Relaxed point defects in HfTi5N5 (C2/m)

Each is one defect in a periodic cell, named by the atoms that it adds and removes. Nearby atoms may have rearranged, and its site needn't be the most stable one. Unless it was free, the lattice is the bulk crystal's, which may come from another functional.

Sn in place of one Hf atom (Hf7N40SnTi40, net moment 0.3 μB), relaxed in r2SCAN:
88
Lattice="9.5902 0 -0.0013 1.9246 8.6274 -5.728 -1.9246 8.6274 5.728" pbc="T T T"
Ti 4.786 8.627 -4.787
N 9.589 8.627 -4.757
Ti 2.992 6.447 -3.799
N 7.681 6.472 -3.782
N 2.87 8.627 -3.805
Ti 7.753 8.627 -3.808
Ti 2.992 10.808 -3.799
N 7.681 10.783 -3.782
Ti 0.962 4.314 -2.864
Ti 5.762 6.474 -2.869
Ti 5.762 10.781 -2.869
Ti 0.953 8.627 -2.837
N 8.629 8.627 -1.95
Ti 3.743 4.318 -1.911
N 8.633 4.312 -1.946
N 3.836 6.476 -1.944
Ti 8.538 6.46 -1.91
Ti 3.756 8.627 -1.896
N 3.836 10.779 -1.944
Ti 8.538 10.795 -1.91
Ti 3.743 12.937 -1.911
N 8.633 12.943 -1.946
N 6.733 2.16 -0.977
N 1.939 4.31 -0.975
N 6.736 6.47 -0.976
N 1.941 8.627 -0.976
N 6.736 10.785 -0.976
N 1.939 12.945 -0.975
N 6.733 15.095 -0.977
Ti 1.985 2.167 -0.925
Ti 6.76 4.311 -0.919
Ti 1.96 6.468 -0.921
Ti 6.766 8.627 -0.916
Ti 1.96 10.787 -0.921
Ti 6.76 12.944 -0.919
Ti 1.985 15.088 -0.925
Sn 0 0 0
N 4.795 0 -0.001
N 0 2.119 0
Hf 4.795 2.162 -0.001
Hf 0 4.315 0
N 4.795 4.315 -0.001
N 0 6.465 0
Hf 4.795 6.467 -0.001
Hf 0 8.627 0
N 4.795 8.627 -0.001
N 0 10.79 0
Hf 4.795 10.788 -0.001
Hf 0 12.94 0
N 4.795 12.94 -0.001
N 0 15.135 0
Hf 4.795 15.093 -0.001
Ti 7.606 2.167 0.923
Ti 2.83 4.311 0.918
Ti 7.631 6.468 0.92
Ti 2.824 8.627 0.915
Ti 7.631 10.787 0.92
Ti 2.83 12.944 0.918
Ti 7.606 15.088 0.923
N 2.857 2.16 0.976
N 7.651 4.31 0.973
N 2.854 6.47 0.974
N 7.649 8.627 0.974
N 2.854 10.785 0.974
N 7.651 12.945 0.973
N 2.857 15.095 0.976
N 0.958 4.312 1.945
Ti 5.847 4.318 1.91
Ti 1.052 6.46 1.909
N 5.755 6.476 1.943
N 0.962 8.627 1.949
Ti 5.834 8.627 1.895
Ti 1.052 10.795 1.909
N 5.755 10.779 1.943
N 0.958 12.943 1.945
Ti 5.847 12.937 1.91
Ti -0.953 8.627 2.837
Ti -0.962 4.314 2.864
Ti 3.828 6.474 2.868
Ti 3.828 10.781 2.868
Ti 6.598 6.447 3.798
N 1.909 6.472 3.78
Ti 1.837 8.627 3.807
N 6.72 8.627 3.803
N 1.909 10.783 3.78
Ti 6.598 10.808 3.798
N 0.001 8.627 4.756
Ti 4.804 8.627 4.786

Sn in place of one Ti atom (Hf8N40SnTi39), relaxed in r2SCAN:
88
Lattice="9.5902 0 -0.0013 1.9246 8.6274 -5.728 -1.9246 8.6274 5.728" pbc="T T T"
N 9.475 8.627 -4.926
Ti 4.814 8.627 -4.849
Ti 7.687 8.627 -3.85
Ti 2.986 6.496 -3.821
N 7.68 6.477 -3.785
N 3.06 8.627 -3.835
Ti 2.986 10.759 -3.821
N 7.68 10.777 -3.785
Ti 0.962 4.34 -2.864
Ti 5.757 6.454 -2.865
Sn 0.962 8.627 -2.864
Ti 5.757 10.801 -2.865
Ti 0.962 12.915 -2.864
Ti 3.737 4.329 -1.916
N 8.634 4.318 -1.947
N 3.834 6.477 -1.944
Ti 8.529 6.496 -1.908
Ti 3.828 8.627 -1.879
N 8.455 8.627 -1.894
N 3.834 10.777 -1.944
Ti 8.529 10.759 -1.908
Ti 3.737 12.925 -1.916
N 8.634 12.936 -1.947
N 6.735 2.17 -0.99
N 1.937 4.316 -0.98
N 6.732 6.463 -0.966
N 6.732 10.792 -0.966
N 1.937 12.939 -0.98
N 6.735 15.085 -0.99
Ti 1.961 2.161 -0.924
Ti 6.761 4.321 -0.917
Ti 1.967 6.498 -0.908
Ti 6.701 8.627 -0.88
Ti 1.967 10.757 -0.908
Ti 6.761 12.934 -0.917
Ti 1.961 15.094 -0.924
N 2.04 8.627 -0.803
N 0.001 2.151 0
Hf 4.799 2.17 -0.011
Hf 0 4.314 0
N 4.795 4.314 -0.001
Hf 4.791 6.457 0.01
N 9.589 6.477 -0.001
N 4.792 8.627 0.035
Hf 4.791 10.798 0.01
N 9.589 10.778 -0.001
Hf 0 12.941 0
N 4.795 12.941 -0.001
N 0.001 15.104 0
Hf 4.799 15.085 -0.011
Hf -0.011 8.627 0.054
Ti 7.623 2.129 0.906
Ti 2.829 4.307 0.915
Ti 7.629 6.467 0.923
Ti 7.629 10.788 0.923
Ti 2.829 12.948 0.915
Ti 7.623 15.126 0.906
N 2.858 2.165 0.964
N 7.653 4.311 0.979
N 2.855 6.457 0.988
Ti 2.882 8.627 1.023
N 7.639 8.627 0.984
N 2.855 10.797 0.988
N 7.653 12.943 0.979
N 2.858 15.09 0.964
N 0.956 4.309 1.946
Ti 5.853 4.298 1.914
N 5.761 6.448 1.948
Ti 1.05 6.464 1.912
Ti 5.839 8.627 1.918
Ti 1.05 10.791 1.912
N 5.761 10.806 1.948
N 0.956 12.946 1.946
Ti 5.853 12.957 1.914
N 0.97 8.627 1.956
Ti 3.833 6.44 2.863
Ti -0.962 8.627 2.864
Ti 3.833 10.815 2.863
N 1.905 6.448 3.778
Ti 6.616 6.464 3.814
Ti 1.827 8.627 3.808
N 6.696 8.627 3.771
N 1.905 10.806 3.778
Ti 6.616 10.791 3.814
N 0.027 8.627 4.743
Ti 4.783 8.627 4.704
N 2.874 8.627 5.691
Hf 7.676 8.627 5.673

Sn in place of one N atom (Hf8N39SnTi40), relaxed in r2SCAN:
88
Lattice="9.5902 0 -0.0013 1.9246 8.6274 -5.728 -1.9246 8.6274 5.728" pbc="T T T"
N 9.465 8.629 -4.905
Ti 4.786 8.629 -4.845
Ti 2.981 6.525 -3.777
N 7.669 6.452 -3.789
N 2.94 8.629 -3.821
Ti 7.634 8.629 -3.836
Ti 2.981 10.734 -3.777
N 7.669 10.806 -3.789
Ti 10.212 8.629 -3.119
Ti 5.801 6.408 -2.865
Ti 5.801 10.85 -2.865
Ti 4.444 8.629 -2.113
N 3.907 6.398 -1.955
N 8.57 8.629 -1.965
N 3.907 10.86 -1.955
Ti 3.731 4.288 -1.9
N 8.627 4.297 -1.936
Ti 8.562 6.446 -1.923
Ti 8.562 10.812 -1.923
Ti 3.731 12.97 -1.9
N 8.627 12.961 -1.936
Sn 2.167 8.629 -1.259
N 6.715 2.161 -0.991
N 1.934 4.209 -0.959
N 6.767 6.435 -0.958
N 6.767 10.824 -0.958
N 1.934 13.049 -0.959
N 6.715 15.097 -0.991
Ti 1.942 2.149 -0.903
Ti 6.768 4.301 -0.909
Ti 6.808 8.629 -0.922
Ti 6.768 12.957 -0.909
Ti 1.942 15.109 -0.903
Ti 1.923 6.224 -0.824
Ti 1.923 11.034 -0.824
N 9.572 2.141 0.013
Hf 4.785 2.163 -0.007
N 4.796 4.312 0.008
Hf 9.573 4.28 0.026
N -0.006 6.445 0.022
Hf 4.799 6.473 0.007
N 4.881 8.629 0
N -0.006 10.813 0.022
Hf 4.799 10.786 0.007
N 4.796 12.946 0.008
Hf 9.573 12.978 0.026
Hf 4.785 15.095 -0.007
N 9.572 15.117 0.013
Hf 9.504 8.629 0.076
Ti 7.606 2.174 0.9
Ti 2.832 4.286 0.943
Ti 7.644 6.446 0.933
Ti 7.644 10.812 0.933
Ti 2.832 12.972 0.943
Ti 7.607 15.084 0.9
N 2.846 2.164 0.977
N 7.641 4.309 0.988
N 2.865 6.423 1.011
N 7.628 8.629 1.014
N 2.865 10.835 1.011
N 7.641 12.949 0.988
N 2.846 15.094 0.977
Ti 2.921 8.629 1.165
Ti 5.845 4.316 1.917
Ti 1.049 6.478 1.926
Ti 5.848 8.629 1.906
Ti 1.049 10.78 1.926
Ti 5.845 12.942 1.917
N 0.951 4.298 1.968
N 5.759 6.459 1.952
N 0.95 8.629 1.968
N 5.759 10.799 1.952
N 0.951 12.96 1.968
Ti 8.622 4.336 2.873
Ti 3.825 6.434 2.868
Ti 8.62 8.629 2.882
Ti 3.825 10.825 2.868
Ti 8.622 12.921 2.873
N 1.9 6.468 3.794
Ti 6.6 6.48 3.813
Ti 1.81 8.629 3.824
N 6.686 8.629 3.774
N 1.9 10.79 3.794
Ti 6.6 10.778 3.813
N -0.005 8.629 4.749
Ti 4.784 8.629 4.752
N 2.843 8.629 5.691
Hf 7.646 8.629 5.711
